Relaxed structures from a DFT study of gaseous SiH3(SiMe3); name: (trimethylsilyl)silane

They can include metastable forms and fragments. An ion may have rearranged or come apart. Learned potentials proposed many of the starting structures.

The cation of SiH3(SiMe3) (3 C, 12 H and 2 Si atoms, charge +1, doublet), relaxed in ωB97X-D3(BJ):
17
pbc="F F F"
Si -1.199 -0.127 -1.874
H -1.463 -1.579 -1.938
H -2.346 0.738 -1.531
H -0.236 0.412 -2.856
C -1.013 -0.66 1.532
Si 0.221 0.023 0.344
C 1.634 -1.062 -0.132
C 0.518 1.842 0.38
H -1.286 -1.701 1.301
H -1.922 -0.043 1.591
H -0.542 -0.654 2.532
H 1.318 -2.095 -0.339
H 2.194 -0.667 -0.993
H 2.327 -1.093 0.729
H 1.095 2.19 -0.49
H 1.118 2.058 1.284
H -0.417 2.417 0.459
